Relaxed crystal structures

Co3O2(BO3) (Pbam), relaxed in HSE06:
{"group": "Pbam", "cell": {"a": 9.319, "b": 11.911, "c": 2.95}, "sites": [["Co", "2a", 0, 0, 0], ["Co", "2d", 0, 0.5, 0.5], ["Co", "4g", 0.2429, 0.3879, 0], ["Co", "4h", 0.0033, 0.7759, 0.5], ["B", "4g", 0.2367, 0.6394, 0], ["O", "4g", 0.1178, 0.1414, 0], ["O", "4g", 0.1603, 0.5396, 0], ["O", "4g", 0.163, 0.7394, 0], ["O", "4h", 0.1174, 0.359, 0.5], ["O", "4h", 0.1265, 0.9188, 0.5]]}
